Crystal record: WPt2Al4 (R-3m)

WPt2Al4 was modelled from CrPt2Al4 (R-3m; itself a constructed crystal) by replacing Cr by W.

Method
We optimised the atoms and lattice with plane-wave r2SCAN in our DFT code, keeping the symmetry. For comparison we relaxed it with the hybrid HSE06 (our DFT code), PBEsol (our DFT code) and the machine-learned potential MACE-MPA-0.

Computing times, on virtual CPUs of a shared AMD EPYC server
Method | k-points | One run
r2SCAN (our DFT code) | 9×9×9 | 2.3 min on 1 CPU
PBEsol (our DFT code) | 9×9×9 | 77 s on 1 CPU
mBEEF (VASP) | 9×9×9 | not given
r2SCAN (our DFT code, second run) | 9×9×9 | 98 s on 1 CPU
HSE06 (our DFT code) | 9×9×9 | 85 s on 16 CPUs
MACE-MPA-0 | n/a | under 1 s on 1 CPU
One run is the wall time to compute the 14-atom cell from scratch, at fixed geometry with those k-points, plus any analysis of its bands, orbitals and charges, which differs between methods.

HSE06 tends to make a metal's bands too wide and its moments too large, so a GGA is often nearer to measurement. The density of states is a broadened average over interpolated bands, and can be 20% or more from the value at the Fermi level itself.

Structure
data_WPt2Al4
_symmetry_space_group_name_H-M 'R-3m'
_symmetry_Int_Tables_number 166
_cell_length_a 4.28
_cell_length_b 4.28
_cell_length_c 20.687
_cell_angle_alpha 90
_cell_angle_beta 90
_cell_angle_gamma 120
loop_
_atom_site_label
_atom_site_fract_x
_atom_site_fract_y
_atom_site_fract_z
Al1 0 0 0.1292
Al2 0 0 0.3835
W1 0 0 0
Pt1 0 0 0.2498

Stability
At 0 K, PBEsol finds no imaginary vibration at the zone centre.

Properties
Property | r2SCAN | HSE06 | PBEsol | MACE-MPA-0
Formation energy (eV/atom) | −0.647 | −0.676 | −0.590 | −0.642
Volume per atom (Å³) | 15.63 | 15.57 | 15.53 | 15.60
Bulk modulus (GPa) | 173 | n/a | 171 | 185
Density of states within 0.4 eV of E_F (states/eV per atom) | 0.58 | 0.48 | 0.62 | n/a
Shear modulus (GPa) | 73 | n/a | 73 | 84
Debye temperature from elasticity (K) | 354 | n/a | 354 | 379

It has no band gap in r2SCAN. It has none in HSE06 either.